Relaxed structures from a DFT study of these cases, among others:
- the reaction Ga* + F* + HCl(g) → GaCl* + HF(g) at a top Ga atom (originally bonded to 5 F) on amorphous GaF3
- the reaction GaCl* + 2 F* → Ga vacancy + GaF2Cl(g) at a top Ga atom (originally bonded to 5 F) on amorphous GaF3
- the reaction Ga* + 3 F* → Ga vacancy + GaF3(g) at a top Ga atom (originally bonded to 5 F) on amorphous GaF3
- the reaction Ga* + 3 F* + HCl(g) → Ga vacancy + GaF2Cl(g) + HF(g) at a top Ga atom (originally bonded to 5 F) on amorphous GaF3
- the vacancy left by removing a top Ga atom (originally bonded to 5 F) and 3 F on amorphous GaF3
- gaseous GaF2Cl
- the reaction Ga* + F* + SiCl4(g) → GaCl* + SiFCl3(g) at a top Ga atom (originally bonded to 5 F) on amorphous GaF3
- the reaction Ga* + 3 F* + SiCl4(g) → Ga vacancy + GaF2Cl(g) + SiFCl3(g) at a top Ga atom (originally bonded to 5 F) on amorphous GaF3

They can include metastable forms and reference structures, such as a clean host or a free molecule. Learned potentials proposed many of the starting structures, and made any amorphous part.

A slab (72 F and 24 Ga atoms), relaxed in r2SCAN+rVV10 with the first 37 atoms held:
96
Lattice="11.8 0 0 0 11.8 0 0 0 30" pbc="T T F"
F 5.499 10.3 6
F 2.721 4.565 6.251
F 8.123 4.655 6.911
F 0.906 1.278 6.956
F 5.497 5.391 7.026
F 10.036 0.454 7.3
F 3.39 7.111 7.346
F 7.75 7.463 7.412
Ga 3.699 5.171 7.524
F 10.577 3.028 7.555
Ga 5.578 10.918 7.602
F 7.37 11.511 7.599
F 5.22 0.968 7.843
Ga 7.06 5.948 7.872
F 0.721 6.88 7.936
F 3.733 10.646 8.024
Ga 11.488 1.407 8.189
F 8.195 2.291 8.338
F 4.308 3.477 8.263
Ga 9.163 3.945 8.331
F 10.085 5.64 8.307
F 1.759 9.291 8.547
Ga 8.721 0.465 8.625
Ga 2.305 7.481 8.839
F 2.752 1.047 8.898
F 10.232 8.165 8.928
F 5.935 9.578 8.884
F 2.911 5.622 9.138
F 5.808 6.727 9.138
F 9.158 10.447 9.086
Ga 2.246 11.035 9.052
F 0.512 11.544 9.05
Ga 4.396 1.905 9.258
F 7.716 4.903 9.253
Ga 11.276 6.661 9.362
F 0.51 2.511 9.515
F 10.194 1.097 9.606
F 3.766 8.146 9.844
F 0.306 5.088 9.874
F 9.933 3.685 10.003
F 4.717 0.182 10.178
F 7.637 0.397 10.168
F 5.965 2.303 10.194
F 1.036 7.485 10.23
Ga 5.649 8.217 10.245
F 7.628 8.214 10.321
Ga 9.282 9.065 10.263
F 3.512 2.807 10.629
F 2.726 10.677 10.814
Ga 11.587 3.591 10.88
F 10.152 6.74 10.931
F 10.906 9.24 11.172
F 8.068 3.041 11.402
F 5.241 9.631 11.397
F 5.99 4.651 11.55
F 1.591 1.151 11.643
Ga 7.019 1.474 11.562
F 1.459 3.817 11.723
F 3.107 5.95 11.771
F 5.511 7.14 11.784
F 8.739 10.063 11.766
Ga 4.336 11.224 11.853
F 11.082 2.165 11.98
F 6.081 0.01 12.295
Ga 2.746 2.599 12.331
F 10.841 4.598 12.26
F 11.199 11.449 12.308
F 8.501 0.831 12.602
F 3.873 1.11 12.61
F 8.458 5.573 12.558
Ga 4.824 5.543 12.668
F 0.32 6.813 12.652
Ga 7.437 4.066 12.867
Ga 10.275 6.277 12.89
Ga 10.284 9.884 12.921
F 6.322 2.482 12.993
Ga 0.348 1.064 13.07
F 3.886 3.86 13.064
F 2.306 8.296 13.096
Ga 2.066 6.449 13.249
F 9.68 8.115 13.15
F 3.559 10.445 13.335
F 1.579 2.312 13.792
F 0.084 9.405 13.814
F 6.229 5.061 13.911
F 8.628 3.074 13.992
F 3.924 6.467 13.981
Ga 1.909 9.82 14.117
F 1.359 11.594 14.052
F 9.526 10.945 14.221
Ga 9.023 1.173 14.319
F 1.596 5.199 14.342
F 10.852 1.401 14.418
F 10.253 5.931 14.591
F 8.069 0.959 15.723
F 2.28 9.373 15.732

A slab (1 Cl, 71 F and 24 Ga atoms), relaxed in r2SCAN+rVV10 with the first 37 atoms held:
96
Lattice="11.8 0 0 0 11.8 0 0 0 30" pbc="T T F"
F 5.499 10.3 6
F 2.721 4.565 6.251
F 8.123 4.655 6.911
F 0.906 1.278 6.956
F 5.497 5.391 7.026
F 10.036 0.454 7.3
F 3.39 7.111 7.346
F 7.75 7.463 7.412
Ga 3.699 5.171 7.524
F 10.577 3.028 7.555
Ga 5.578 10.918 7.602
F 7.37 11.511 7.599
F 5.22 0.968 7.843
Ga 7.06 5.948 7.872
F 0.721 6.88 7.936
F 3.733 10.646 8.024
Ga 11.488 1.407 8.189
F 8.195 2.291 8.338
F 4.308 3.477 8.263
Ga 9.163 3.945 8.331
F 10.085 5.64 8.307
F 1.759 9.291 8.547
Ga 8.721 0.465 8.625
Ga 2.305 7.481 8.839
F 2.752 1.047 8.898
F 10.232 8.165 8.928
F 5.935 9.578 8.884
F 2.911 5.622 9.138
F 5.808 6.727 9.138
F 9.158 10.447 9.086
Ga 2.246 11.035 9.052
F 0.512 11.544 9.05
Ga 4.396 1.905 9.258
F 7.716 4.903 9.253
Ga 11.276 6.661 9.362
F 0.51 2.511 9.515
F 10.194 1.097 9.606
F 3.766 8.147 9.844
F 0.307 5.087 9.872
F 9.932 3.687 10.002
F 4.716 0.179 10.177
F 7.646 0.397 10.177
F 5.965 2.296 10.198
F 1.037 7.484 10.23
Ga 5.649 8.217 10.245
F 7.626 8.213 10.321
Ga 9.28 9.064 10.262
F 3.509 2.803 10.631
F 2.725 10.677 10.815
Ga 11.587 3.592 10.879
F 10.154 6.737 10.928
F 10.905 9.236 11.171
F 8.068 3.037 11.397
F 5.241 9.63 11.399
F 5.984 4.65 11.543
F 1.585 1.149 11.646
Ga 7.024 1.471 11.569
F 1.457 3.819 11.723
F 3.101 5.952 11.774
F 5.505 7.138 11.784
F 8.737 10.063 11.763
Ga 4.334 11.224 11.852
F 11.076 2.166 11.974
F 6.078 0.009 12.299
Ga 2.738 2.594 12.331
F 10.84 4.598 12.26
F 11.196 11.445 12.301
F 8.454 5.582 12.542
F 8.497 0.838 12.635
F 3.868 1.108 12.613
Ga 4.818 5.54 12.664
F 0.319 6.812 12.656
Ga 7.436 4.074 12.854
Ga 10.272 6.277 12.887
Ga 10.283 9.882 12.919
F 6.323 2.487 12.994
Ga 0.331 1.064 13.069
F 3.879 3.857 13.063
F 9.678 8.111 13.145
F 2.311 8.293 13.112
Ga 2.064 6.447 13.256
F 3.555 10.447 13.334
F 1.567 2.31 13.792
F 0.087 9.399 13.809
F 6.227 5.066 13.903
F 8.633 3.103 13.981
F 3.921 6.46 13.983
Ga 1.905 9.824 14.118
F 1.348 11.596 14.052
F 9.531 10.921 14.226
Ga 8.988 1.188 14.364
F 10.827 1.398 14.409
F 1.589 5.208 14.36
F 10.237 5.925 14.588
F 2.286 9.4 15.738
Cl 7.848 0.933 16.087

A slab (1 Cl, 71 F and 24 Ga atoms), relaxed in r2SCAN+rVV10 with the first 37 atoms held:
96
Lattice="11.8 0 0 0 11.8 0 0 0 30" pbc="T T F"
F 5.499 10.3 6
F 2.721 4.565 6.251
F 8.123 4.655 6.911
F 0.906 1.278 6.956
F 5.497 5.391 7.026
F 10.036 0.454 7.3
F 3.39 7.111 7.346
F 7.75 7.463 7.412
Ga 3.699 5.171 7.524
F 10.577 3.028 7.555
Ga 5.578 10.918 7.602
F 7.37 11.511 7.599
F 5.22 0.968 7.843
Ga 7.06 5.948 7.872
F 0.721 6.88 7.936
F 3.733 10.646 8.024
Ga 11.488 1.407 8.189
F 8.195 2.291 8.338
F 4.308 3.477 8.263
Ga 9.163 3.945 8.331
F 10.085 5.64 8.307
F 1.759 9.291 8.547
Ga 8.721 0.465 8.625
Ga 2.305 7.481 8.839
F 2.752 1.047 8.898
F 10.232 8.165 8.928
F 5.935 9.578 8.884
F 2.911 5.622 9.138
F 5.808 6.727 9.138
F 9.158 10.447 9.086
Ga 2.246 11.035 9.052
F 0.512 11.544 9.05
Ga 4.396 1.905 9.258
F 7.716 4.903 9.253
Ga 11.276 6.661 9.362
F 0.51 2.511 9.515
F 10.194 1.097 9.606
F 3.763 8.154 9.84
F 0.287 5.082 9.89
F 9.917 3.664 10.005
F 4.718 0.18 10.174
F 7.675 0.428 10.205
F 5.969 2.296 10.209
F 1.037 7.48 10.229
Ga 5.644 8.22 10.239
F 7.62 8.208 10.324
Ga 9.272 9.056 10.253
F 3.505 2.8 10.633
F 2.728 10.677 10.815
Ga 11.566 3.575 10.891
F 10.122 6.733 10.902
F 10.916 9.215 11.146
F 5.266 9.642 11.385
F 8.078 3.061 11.478
F 5.945 4.666 11.544
F 1.571 1.148 11.629
Ga 7.032 1.492 11.603
F 1.433 3.805 11.732
F 3.055 5.941 11.737
F 8.754 10.079 11.739
F 5.463 7.15 11.777
Ga 4.343 11.223 11.85
F 11.069 2.163 12.024
F 6.077 0.025 12.305
Ga 2.726 2.587 12.329
F 10.793 4.596 12.253
F 11.184 11.426 12.291
F 8.391 5.645 12.506
F 3.846 1.093 12.616
Ga 4.75 5.567 12.645
F 0.262 6.825 12.616
F 8.469 0.836 12.714
Ga 7.36 4.137 12.877
Ga 10.218 6.277 12.86
Ga 10.305 9.842 12.882
F 6.276 2.517 12.991
F 2.267 8.3 12.962
Ga 0.343 1.028 13.068
F 3.844 3.869 13.061
F 9.631 8.11 13.098
Ga 2 6.457 13.209
F 3.605 10.401 13.328
F 1.567 2.281 13.795
F 0.084 9.379 13.801
F 6.137 5.158 13.894
F 3.831 6.5 13.951
F 1.408 11.547 13.987
Ga 1.931 9.775 14.06
F 9.511 10.814 14.226
F 1.522 5.207 14.299
Ga 9.037 0.946 14.462
F 10.893 1.195 14.473
Cl 8.726 3.3 14.528
F 10.224 5.997 14.576
F 2.29 9.245 15.653
F 8.122 0.584 15.87

A slab (1 Cl, 71 F and 24 Ga atoms), relaxed in r2SCAN+rVV10 with the first 37 atoms held:
96
Lattice="11.8 0 0 0 11.8 0 0 0 30" pbc="T T F"
F 5.499 10.3 6
F 2.721 4.565 6.251
F 8.123 4.655 6.911
F 0.906 1.278 6.956
F 5.497 5.391 7.026
F 10.036 0.454 7.3
F 3.39 7.111 7.346
F 7.75 7.463 7.412
Ga 3.699 5.171 7.524
F 10.577 3.028 7.555
Ga 5.578 10.918 7.602
F 7.37 11.511 7.599
F 5.22 0.968 7.843
Ga 7.06 5.948 7.872
F 0.721 6.88 7.936
F 3.733 10.646 8.024
Ga 11.488 1.407 8.189
F 8.195 2.291 8.338
F 4.308 3.477 8.263
Ga 9.163 3.945 8.331
F 10.085 5.64 8.307
F 1.759 9.291 8.547
Ga 8.721 0.465 8.625
Ga 2.305 7.481 8.839
F 2.752 1.047 8.898
F 10.232 8.165 8.928
F 5.935 9.578 8.884
F 2.911 5.622 9.138
F 5.808 6.727 9.138
F 9.158 10.447 9.086
Ga 2.246 11.035 9.052
F 0.512 11.544 9.05
Ga 4.396 1.905 9.258
F 7.716 4.903 9.253
Ga 11.276 6.661 9.362
F 0.51 2.511 9.515
F 10.194 1.097 9.606
F 3.767 8.151 9.842
F 0.307 5.084 9.878
F 9.929 3.682 10
F 4.72 0.173 10.172
F 7.672 0.41 10.203
F 5.958 2.289 10.21
F 1.037 7.487 10.229
Ga 5.649 8.219 10.243
F 7.626 8.212 10.32
Ga 9.281 9.068 10.268
F 3.491 2.789 10.63
F 2.726 10.675 10.812
Ga 11.581 3.586 10.876
F 10.158 6.723 10.91
F 10.89 9.254 11.193
F 8.055 3.05 11.383
F 5.246 9.633 11.402
F 5.94 4.657 11.51
Ga 7.027 1.478 11.588
F 1.56 1.121 11.674
F 1.444 3.804 11.734
F 3.073 5.946 11.766
F 5.484 7.141 11.78
F 8.717 10.068 11.764
Ga 4.335 11.223 11.847
F 11.069 2.154 11.966
F 6.078 0.019 12.305
Ga 2.724 2.58 12.335
F 10.816 4.574 12.258
F 11.075 11.468 12.413
F 8.425 5.618 12.47
F 3.867 1.107 12.607
Ga 4.777 5.549 12.648
F 0.3 6.792 12.644
F 8.473 0.903 12.731
Ga 7.393 4.131 12.793
Ga 10.252 6.252 12.871
F 6.328 2.518 13.001
Ga 10.234 9.84 12.964
Ga 0.303 1.068 13.099
F 3.864 3.853 13.055
F 9.635 8.053 13.088
F 2.32 8.283 13.072
Ga 2.038 6.447 13.256
F 3.537 10.457 13.328
F 0.104 9.339 13.737
F 1.566 2.299 13.806
F 6.203 5.113 13.865
F 8.633 3.264 13.957
F 3.889 6.458 13.981
Ga 1.893 9.807 14.09
F 1.299 11.575 14.069
Ga 8.966 1.433 14.422
F 10.816 1.516 14.434
F 1.562 5.206 14.358
F 10.204 5.897 14.572
Cl 9.284 10.716 14.765
F 2.269 9.356 15.705
F 8.058 1.419 15.879

A slab (1 Cl, 71 F and 24 Ga atoms), relaxed in r2SCAN+rVV10 with the first 37 atoms held:
96
Lattice="11.8 0 0 0 11.8 0 0 0 30" pbc="T T F"
F 5.499 10.3 6
F 2.721 4.565 6.251
F 8.123 4.655 6.911
F 0.906 1.278 6.956
F 5.497 5.391 7.026
F 10.036 0.454 7.3
F 3.39 7.111 7.346
F 7.75 7.463 7.412
Ga 3.699 5.171 7.524
F 10.577 3.028 7.555
Ga 5.578 10.918 7.602
F 7.37 11.511 7.599
F 5.22 0.968 7.843
Ga 7.06 5.948 7.872
F 0.721 6.88 7.936
F 3.733 10.646 8.024
Ga 11.488 1.407 8.189
F 8.195 2.291 8.338
F 4.308 3.477 8.263
Ga 9.163 3.945 8.331
F 10.085 5.64 8.307
F 1.759 9.291 8.547
Ga 8.721 0.465 8.625
Ga 2.305 7.481 8.839
F 2.752 1.047 8.898
F 10.232 8.165 8.928
F 5.935 9.578 8.884
F 2.911 5.622 9.138
F 5.808 6.727 9.138
F 9.158 10.447 9.086
Ga 2.246 11.035 9.052
F 0.512 11.544 9.05
Ga 4.396 1.905 9.258
F 7.716 4.903 9.253
Ga 11.276 6.661 9.362
F 0.51 2.511 9.515
F 10.194 1.097 9.606
F 3.766 8.149 9.842
F 0.295 5.087 9.888
F 9.931 3.67 10.003
F 4.726 0.188 10.178
F 7.636 0.402 10.165
F 5.97 2.316 10.169
F 1.033 7.485 10.231
Ga 5.653 8.22 10.238
F 7.63 8.211 10.318
Ga 9.285 9.066 10.268
F 3.51 2.815 10.623
F 2.732 10.684 10.814
Ga 11.579 3.581 10.89
F 10.135 6.758 10.926
F 10.903 9.269 11.19
F 8.05 3.066 11.405
F 5.264 9.637 11.384
Ga 7.012 1.488 11.547
F 5.954 4.678 11.53
F 1.571 1.163 11.658
F 1.446 3.81 11.737
F 3.072 5.956 11.753
F 5.487 7.157 11.785
F 8.725 10.067 11.762
Ga 4.352 11.218 11.853
F 11.083 2.178 12.041
F 10.813 4.606 12.249
F 6.094 0.012 12.291
Ga 2.76 2.6 12.321
F 11.167 11.485 12.387
F 8.419 5.586 12.541
F 8.505 0.871 12.589
F 3.87 1.097 12.596
Ga 4.785 5.57 12.653
F 0.276 6.822 12.658
F 6.252 2.498 12.937
Ga 7.374 4.089 12.85
Ga 10.232 6.278 12.884
Ga 10.254 9.894 12.942
F 2.261 8.303 13.01
Ga 0.369 1.079 13.12
F 3.873 3.883 13.055
Ga 2.026 6.456 13.229
F 9.659 8.119 13.156
F 3.595 10.401 13.323
F 1.665 2.308 13.814
F 0.064 9.43 13.835
F 6.178 5.096 13.896
F 8.472 3.1 14.037
F 3.873 6.5 13.961
F 1.438 11.578 14.012
Ga 1.919 9.795 14.079
F 9.434 10.921 14.228
F 1.559 5.216 14.337
Ga 8.844 1.162 14.361
F 10.203 5.91 14.583
Cl 10.918 1.593 15.006
F 7.607 0.845 15.505
F 2.29 9.297 15.681

A slab (69 F and 23 Ga atoms), relaxed in r2SCAN+rVV10 with the first 37 atoms held:
92
Lattice="11.8 0 0 0 11.8 0 0 0 30" pbc="T T F"
F 5.499 10.3 6
F 2.721 4.565 6.251
F 8.123 4.655 6.911
F 0.906 1.278 6.956
F 5.497 5.391 7.026
F 10.036 0.454 7.3
F 3.39 7.111 7.346
F 7.75 7.463 7.412
Ga 3.699 5.171 7.524
F 10.577 3.028 7.555
Ga 5.578 10.918 7.602
F 7.37 11.511 7.599
F 5.22 0.968 7.843
Ga 7.06 5.948 7.872
F 0.721 6.88 7.936
F 3.733 10.646 8.024
Ga 11.488 1.407 8.189
F 8.195 2.291 8.338
F 4.308 3.477 8.263
Ga 9.163 3.945 8.331
F 10.085 5.64 8.307
F 1.759 9.291 8.547
Ga 8.721 0.465 8.625
Ga 2.305 7.481 8.839
F 2.752 1.047 8.898
F 10.232 8.165 8.928
F 5.935 9.578 8.884
F 2.911 5.622 9.138
F 5.808 6.727 9.138
F 9.158 10.447 9.086
Ga 2.246 11.035 9.052
F 0.512 11.544 9.05
Ga 4.396 1.905 9.258
F 7.716 4.903 9.253
Ga 11.276 6.661 9.362
F 0.51 2.511 9.515
F 10.194 1.097 9.606
F 3.769 8.176 9.812
F 0.294 5.065 9.926
F 9.904 3.649 10.008
F 4.789 0.17 10.128
F 7.666 0.506 10.187
Ga 5.659 8.215 10.237
F 5.919 2.319 10.264
F 1.027 7.48 10.253
Ga 9.28 9.111 10.333
F 7.615 8.234 10.351
F 3.425 2.797 10.608
F 10.087 6.472 10.836
F 2.823 10.686 10.793
Ga 11.539 3.552 10.891
F 7.986 3.181 11.398
F 5.521 4.62 11.387
F 10.639 8.856 11.412
F 5.366 9.647 11.386
F 1.547 1.04 11.458
Ga 7.078 1.556 11.626
F 2.834 6.078 11.656
F 8.523 10.279 11.658
F 1.336 3.739 11.842
F 7.845 5.859 11.775
F 5.267 7.146 11.767
Ga 4.439 11.223 11.796
F 10.933 11.34 11.863
F 11.085 2.092 11.976
F 6.123 0.108 12.312
Ga 2.628 2.473 12.275
F 10.64 4.451 12.315
F 3.845 1.085 12.536
Ga 4.41 5.577 12.544
F 2.524 8.711 12.485
Ga 7.045 4.347 12.583
Ga 9.565 5.894 12.588
F 8.522 0.949 12.698
Ga 0.28 0.731 12.82
F 0.333 6.335 12.837
F 6.332 2.646 13.029
Ga 1.888 7.064 13.015
Ga 9.466 11.179 13.026
F 3.601 3.867 13.067
F 3.966 10.499 13.422
F 1.219 10.964 13.422
F 9.609 7.241 13.65
F 1.505 1.897 13.717
F 8.52 4.582 13.686
F 5.85 5.295 13.714
F 3.428 6.466 13.93
F 10.758 0.475 14.08
Ga 2.384 9.756 14.16
F 8.99 10.215 14.365
F 1.466 8.158 14.533
F 2.763 10.193 15.782

A slab (69 F and 23 Ga atoms), relaxed in r2SCAN+rVV10 with the first 37 atoms held:
92
Lattice="11.8 0 0 0 11.8 0 0 0 30" pbc="T T F"
F 5.499 10.3 6
F 2.721 4.565 6.251
F 8.123 4.655 6.911
F 0.906 1.278 6.956
F 5.497 5.391 7.026
F 10.036 0.454 7.3
F 3.39 7.111 7.346
F 7.75 7.463 7.412
Ga 3.699 5.171 7.524
F 10.577 3.028 7.555
Ga 5.578 10.918 7.602
F 7.37 11.511 7.599
F 5.22 0.968 7.843
Ga 7.06 5.948 7.872
F 0.721 6.88 7.936
F 3.733 10.646 8.024
Ga 11.488 1.407 8.189
F 8.195 2.291 8.338
F 4.308 3.477 8.263
Ga 9.163 3.945 8.331
F 10.085 5.64 8.307
F 1.759 9.291 8.547
Ga 8.721 0.465 8.625
Ga 2.305 7.481 8.839
F 2.752 1.047 8.898
F 10.232 8.165 8.928
F 5.935 9.578 8.884
F 2.911 5.622 9.138
F 5.808 6.727 9.138
F 9.158 10.447 9.086
Ga 2.246 11.035 9.052
F 0.512 11.544 9.05
Ga 4.396 1.905 9.258
F 7.716 4.903 9.253
Ga 11.276 6.661 9.362
F 0.51 2.511 9.515
F 10.194 1.097 9.606
F 3.752 8.17 9.827
F 9.924 3.651 10.009
F 0.298 5.081 9.959
F 4.769 0.184 10.158
F 7.63 0.492 10.153
F 0.98 7.535 10.203
Ga 5.616 8.217 10.238
F 5.932 2.329 10.268
F 7.572 8.17 10.35
Ga 9.184 9.085 10.304
F 3.452 2.763 10.629
F 9.982 6.361 10.713
F 2.812 10.639 10.785
Ga 11.545 3.553 10.927
F 5.512 4.723 11.265
F 1.565 1.012 11.447
F 8.021 3.138 11.356
F 5.384 9.667 11.363
Ga 7.067 1.506 11.614
F 8.492 10.345 11.561
F 10.169 8.526 11.69
F 1.374 3.708 11.805
F 2.777 6.027 11.822
F 5.314 7.15 11.764
Ga 4.398 11.204 11.82
F 10.943 11.24 11.816
F 11.092 2.073 11.99
F 6.103 0.098 12.332
Ga 2.647 2.478 12.32
Ga 6.982 4.34 12.338
F 10.751 4.565 12.358
F 8.263 5.589 12.366
F 0.186 6.923 12.505
F 3.836 1.061 12.578
Ga 4.402 5.626 12.599
Ga 10.209 6.342 12.562
F 8.522 0.931 12.675
F 2.404 8.477 12.675
Ga 0.31 0.668 12.793
F 6.376 2.675 12.98
F 3.721 3.831 13.041
Ga 9.469 11.152 12.982
Ga 1.818 6.758 13.437
F 3.898 10.402 13.373
F 1.189 10.883 13.391
F 5.956 5.223 13.622
F 1.498 1.854 13.708
F 10.744 0.42 14.02
F 3.705 6.6 14.012
F 9.731 6.892 14.114
F 1.379 5.235 14.172
Ga 2.315 9.613 14.17
F 8.988 10.101 14.249
F 1.411 8.059 14.776
F 2.716 10.236 15.725

A slab (69 F and 23 Ga atoms), relaxed in r2SCAN+rVV10 with the first 37 atoms held:
92
Lattice="11.8 0 0 0 11.8 0 0 0 30" pbc="T T F"
F 5.499 10.3 6
F 2.721 4.565 6.251
F 8.123 4.655 6.911
F 0.906 1.278 6.956
F 5.497 5.391 7.026
F 10.036 0.454 7.3
F 3.39 7.111 7.346
F 7.75 7.463 7.412
Ga 3.699 5.171 7.524
F 10.577 3.028 7.555
Ga 5.578 10.918 7.602
F 7.37 11.511 7.599
F 5.22 0.968 7.843
Ga 7.06 5.948 7.872
F 0.721 6.88 7.936
F 3.733 10.646 8.024
Ga 11.488 1.407 8.189
F 8.195 2.291 8.338
F 4.308 3.477 8.263
Ga 9.163 3.945 8.331
F 10.085 5.64 8.307
F 1.759 9.291 8.547
Ga 8.721 0.465 8.625
Ga 2.305 7.481 8.839
F 2.752 1.047 8.898
F 10.232 8.165 8.928
F 5.935 9.578 8.884
F 2.911 5.622 9.138
F 5.808 6.727 9.138
F 9.158 10.447 9.086
Ga 2.246 11.035 9.052
F 0.512 11.544 9.05
Ga 4.396 1.905 9.258
F 7.716 4.903 9.253
Ga 11.276 6.661 9.362
F 0.51 2.511 9.515
F 10.194 1.097 9.606
F 3.756 8.147 9.83
F 0.255 5.068 9.929
F 9.928 3.671 10.026
F 7.632 0.407 10.148
F 4.753 0.187 10.157
F 0.982 7.469 10.222
Ga 5.63 8.225 10.233
F 5.946 2.269 10.274
F 7.607 8.174 10.259
Ga 9.227 9.079 10.271
F 3.485 2.845 10.617
F 2.894 10.601 10.709
Ga 11.566 3.522 10.911
F 10.109 6.682 10.874
F 7.983 3.208 11.34
F 1.621 1.185 11.414
F 5.528 4.634 11.353
F 10.715 9.176 11.378
F 5.332 9.636 11.41
Ga 7.132 1.472 11.663
F 7.847 5.865 11.709
F 1.378 3.814 11.788
F 5.302 7.15 11.768
F 8.553 9.902 11.846
Ga 4.386 11.232 11.829
F 2.843 6.085 11.868
F 11.126 2.046 12.012
F 0.844 10.797 12
F 2.001 8.475 12.244
Ga 2.666 2.549 12.281
F 10.775 4.628 12.291
F 6.041 0.067 12.363
Ga 7.07 4.295 12.515
Ga 9.518 5.921 12.533
F 8.495 0.991 12.642
F 3.81 1.103 12.604
Ga 4.492 5.576 12.567
Ga 0.388 0.683 12.799
F 6.314 2.663 13.003
F 3.654 3.894 13.118
Ga 9.969 9.74 13.153
F 3.446 10.427 13.221
F 10.616 11.562 13.169
F 9.612 7.516 13.297
Ga 2.096 7.038 13.399
Ga 1.6 9.874 13.466
F 8.592 4.681 13.638
F 1.431 2.053 13.663
F 5.977 5.285 13.685
F 0.61 6.21 13.706
F 11.652 9.186 13.798
F 3.723 6.482 14.076
F 1.215 11.476 14.302
F 2.146 8.511 14.65
F 9.007 9.8 14.583

A slab (69 F and 23 Ga atoms), relaxed in r2SCAN+rVV10 with the first 37 atoms held:
92
Lattice="11.8 0 0 0 11.8 0 0 0 30" pbc="T T F"
F 5.499 10.3 6
F 2.721 4.565 6.251
F 8.123 4.655 6.911
F 0.906 1.278 6.956
F 5.497 5.391 7.026
F 10.036 0.454 7.3
F 3.39 7.111 7.346
F 7.75 7.463 7.412
Ga 3.699 5.171 7.524
F 10.577 3.028 7.555
Ga 5.578 10.918 7.602
F 7.37 11.511 7.599
F 5.22 0.968 7.843
Ga 7.06 5.948 7.872
F 0.721 6.88 7.936
F 3.733 10.646 8.024
Ga 11.488 1.407 8.189
F 8.195 2.291 8.338
F 4.308 3.477 8.263
Ga 9.163 3.945 8.331
F 10.085 5.64 8.307
F 1.759 9.291 8.547
Ga 8.721 0.465 8.625
Ga 2.305 7.481 8.839
F 2.752 1.047 8.898
F 10.232 8.165 8.928
F 5.935 9.578 8.884
F 2.911 5.622 9.138
F 5.808 6.727 9.138
F 9.158 10.447 9.086
Ga 2.246 11.035 9.052
F 0.512 11.544 9.05
Ga 4.396 1.905 9.258
F 7.716 4.903 9.253
Ga 11.276 6.661 9.362
F 0.51 2.511 9.515
F 10.194 1.097 9.606
F 3.769 8.121 9.844
F 0.28 5.084 9.886
F 9.951 3.715 10.035
F 7.539 0.315 10.077
F 7.62 8.179 10.106
F 4.701 0.178 10.197
F 0.985 7.476 10.217
Ga 5.665 8.235 10.216
F 5.963 2.205 10.309
Ga 9.257 9.07 10.311
F 3.557 2.903 10.61
F 2.829 10.582 10.717
Ga 11.633 3.56 10.898
F 10.206 6.935 11.01
F 10.516 10.107 11.24
F 8.136 2.869 11.397
F 5.67 4.555 11.388
F 5.274 9.615 11.405
F 1.714 1.299 11.468
Ga 7.16 1.257 11.654
F 1.475 3.877 11.745
F 8.021 5.676 11.661
F 5.516 7.128 11.755
F 3.031 6.178 11.874
Ga 4.308 11.204 11.859
F 11.214 2.136 12.03
F 8.531 9.266 12.053
F 0.823 10.992 12.062
F 10.91 4.716 12.24
F 8.59 0.261 12.344
Ga 2.783 2.647 12.292
F 1.802 8.483 12.283
F 6.029 11.763 12.394
Ga 7.199 4.123 12.486
F 3.877 1.139 12.623
Ga 4.674 5.627 12.587
Ga 9.586 5.888 12.628
Ga 0.543 0.855 12.925
F 6.499 2.459 13.038
Ga 9.707 10.477 13.041
F 3.779 3.973 13.133
F 3.346 10.389 13.195
Ga 2.223 7.08 13.418
Ga 1.378 9.896 13.493
F 10.741 0.23 13.555
F 8.702 4.427 13.58
F 11.346 9.488 13.645
F 1.589 2.201 13.734
F 6.144 5.187 13.673
F 9.73 7.177 13.747
F 0.938 6.004 13.821
F 3.926 6.658 14.042
F 1.326 11.531 14.369
F 8.834 10.308 14.525
F 1.981 8.547 14.66
